Relaxed structures from a DFT study of gaseous Pt(CO)2(CNMe); name: dicarbonyl(methyl isocyanide)platinum

They can include metastable forms and fragments. An ion may have rearranged or come apart. Learned potentials proposed many of the starting structures.

The neutral form of Pt(CO)2(CNMe) (4 C, 3 H, 1 N, 2 O and 1 Pt atoms, singlet), relaxed in ωB97X-D3(BJ):
11
pbc="F F F"
Pt -1.716 -0.508 0.183
C -2.722 -0.921 -1.405
O -3.345 -1.173 -2.325
C -2.467 -0.619 1.952
O -2.942 -0.695 2.985
C 0.198 0.064 -0.017
N 1.305 0.391 -0.133
C 2.663 0.788 -0.283
H 2.757 1.847 -0.039
H 2.982 0.621 -1.312
H 3.287 0.204 0.394

The cation of Pt(CO)2(CNMe) (4 C, 3 H, 1 N, 2 O and 1 Pt atoms, charge +1, doublet), relaxed in ωB97X-D3(BJ):
11
pbc="F F F"
Pt -1.511 -0.32 0.848
C -2.211 -1.002 -0.881
O -2.608 -1.387 -1.856
C -3.128 -0.621 1.933
O -4.068 -0.81 2.514
C 0.342 0.18 0.225
N 1.392 0.458 -0.142
C 2.71 0.812 -0.581
H 3.377 -0.024 -0.375
H 3.03 1.698 -0.034
H 2.676 1.016 -1.651

The anion of Pt(CO)2(CNMe) (4 C, 3 H, 1 N, 2 O and 1 Pt atoms, charge -1, doublet), relaxed in ωB97X-D3(BJ):
11
pbc="F F F"
Pt 1.264 0.965 0.439
C 1.327 1.457 2.267
O 1.371 1.791 3.375
C 2.101 1.949 -0.947
O 2.613 2.577 -1.774
C 0.243 -0.628 -0.045
N -0.431 -1.592 -0.348
C -1.845 -1.616 -0.676
H -2.287 -0.614 -0.615
H -1.983 -2.006 -1.689
H -2.373 -2.282 0.013

The neutral form of Pt(CO)(CNMe) (3 C, 3 H, 1 N, 1 O and 1 Pt atoms, singlet), relaxed in ωB97X-D3(BJ):
9
pbc="F F F"
Pt 1.588 -0.763 -1.26
C 2.96 -1.418 -2.357
O 3.791 -1.814 -3.025
C 0.143 -0.072 -0.111
N -0.704 0.336 0.563
C -1.747 0.837 1.391
H -2.675 0.872 0.82
H -1.487 1.841 1.729
H -1.87 0.181 2.252

The cation of Pt(CO)(CNMe) (3 C, 3 H, 1 N, 1 O and 1 Pt atoms, charge +1, doublet), relaxed in ωB97X-D3(BJ):
9
pbc="F F F"
Pt 1.59 -0.761 -1.261
C 3.03 -1.447 -2.398
O 3.852 -1.84 -3.049
C 0.116 -0.057 -0.094
N -0.724 0.345 0.572
C -1.777 0.849 1.407
H -2.698 0.865 0.826
H -1.509 1.856 1.727
H -1.879 0.189 2.268

The anion of Pt(CO)(CNMe) (3 C, 3 H, 1 N, 1 O and 1 Pt atoms, charge -1, doublet), relaxed in ωB97X-D3(BJ):
9
pbc="F F F"
Pt 1.365 -0.888 -1.121
C 2.848 -1.054 -2.198
O 3.787 -1.135 -2.877
C -0.2 -0.672 0.024
N -1.176 -0.502 0.744
C -1.571 0.814 1.253
H -2.586 1.044 0.915
H -0.887 1.602 0.912
H -1.58 0.791 2.348
